Relaxed crystal structures

ZnMnTeO6 (P-31c), relaxed in r2SCAN+U:
{"group": "P-31c", "cell": {"a": 4.981, "c": 8.979}, "sites": [["Zn", "2b", 0, 0, 0], ["Mn", "2c", "1/3", "2/3", 0.25], ["Te", "2d", "2/3", "1/3", 0.25], ["O", "12i", 0.0042, 0.3584, 0.1342]]}

BaCr2O7 (C2/c), relaxed in r2SCAN+U:
{"group": "C2/c", "cell": {"a": 16.26, "b": 16.597, "c": 9.523, "beta": 92.76}, "sites": [["Ba", "4e", 0, 0.0378, 0.25], ["Ba", "4e", 0, 0.4572, 0.25], ["Ba", "8f", 0.2055, 0.2557, 0.2148], ["Cr", "8f", 0.0635, 0.1908, 0.9394], ["Cr", "8f", 0.082, 0.3264, 0.5402], ["Cr", "8f", 0.1712, 0.0797, 0.501], ["Cr", "8f", 0.1934, 0.4415, 0.9934], ["O", "8f", 0.0257, 0.2465, 0.6073], ["O", "8f", 0.0415, 0.4119, 0.5783], ["O", "8f", 0.0607, 0.1692, 0.1048], ["O", "8f", 0.0653, 0.1106, 0.8475], ["O", "8f", 0.0806, 0.3199, 0.37], ["O", "8f", 0.0962, 0.0227, 0.5451], ["O", "8f", 0.1366, 0.1375, 0.3749], ["O", "8f", 0.1371, 0.4021, 0.112], ["O", "8f", 0.1381, 0.4768, 0.8646], ["O", "8f", 0.1447, 0.245, 0.9197], ["O", "8f", 0.1742, 0.3179, 0.6051], ["O", "8f", 0.2087, 0.1292, 0.6331], ["O", "8f", 0.2439, 0.1249, 0.0603], ["O", "8f", 0.2474, 0.0195, 0.43]]}

CeVO4F (C2/m), relaxed in r2SCAN+U:
{"group": "C2/m", "cell": {"a": 9.417, "b": 7.159, "c": 6.769, "beta": 107.71}, "sites": [["Ce", "4i", 0.2158, 0, 0.1173], ["V", "4i", 0.3497, 0, 0.7175], ["O", "4i", 0.2556, 0, 0.4635], ["O", "4i", 0.4646, 0, 0.2416], ["O", "8j", 0.2004, 0.3157, 0.1514], ["F", "4i", 0.018, 0, 0.8267]]}

Sr3CuMnO6 (C2/c), relaxed in r2SCAN+U:
{"group": "C2/c", "cell": {"a": 9.092, "b": 9.65, "c": 6.635, "beta": 93.45}, "sites": [["Sr", "4e", 0, 0.1018, 0.25], ["Sr", "8f", 0.1843, 0.4262, 0.38], ["Cu", "4e", 0, 0.7009, 0.25], ["Mn", "4c", 0.25, 0.25, 0], ["O", "8f", 0.0622, 0.3356, 0.0393], ["O", "8f", 0.1478, 0.0821, 0.9278], ["O", "8f", 0.2166, 0.3118, 0.7233]]}

ZnMnTeO6 (P42nm), relaxed in r2SCAN+U:
{"group": "P4_2nm", "cell": {"a": 4.565, "c": 9}, "sites": [["Zn", "2a", 0, 0, 0], ["Mn", "2a", 0, 0, 0.3307], ["Te", "2a", 0, 0, 0.667], ["O", "4c", 0.315, 0.315, -0.0031], ["O", "4c", 0.2972, 0.2972, 0.324], ["O", "4c", 0.2996, 0.2996, 0.6738]]}

CeVO4F (Pnma), relaxed in r2SCAN+U:
{"group": "Pnma", "cell": {"a": 8.747, "b": 7.147, "c": 6.682}, "sites": [["Ce", "4c", 0.9657, 0.25, 0.1412], ["V", "4c", 0.107, 0.25, 0.6794], ["O", "4c", -0.0077, 0.25, 0.4775], ["O", "4c", 0.2897, 0.25, 0.6014], ["O", "8d", 0.9282, 0.5635, 0.1619], ["F", "4c", 0.7173, 0.25, 0.3003]]}
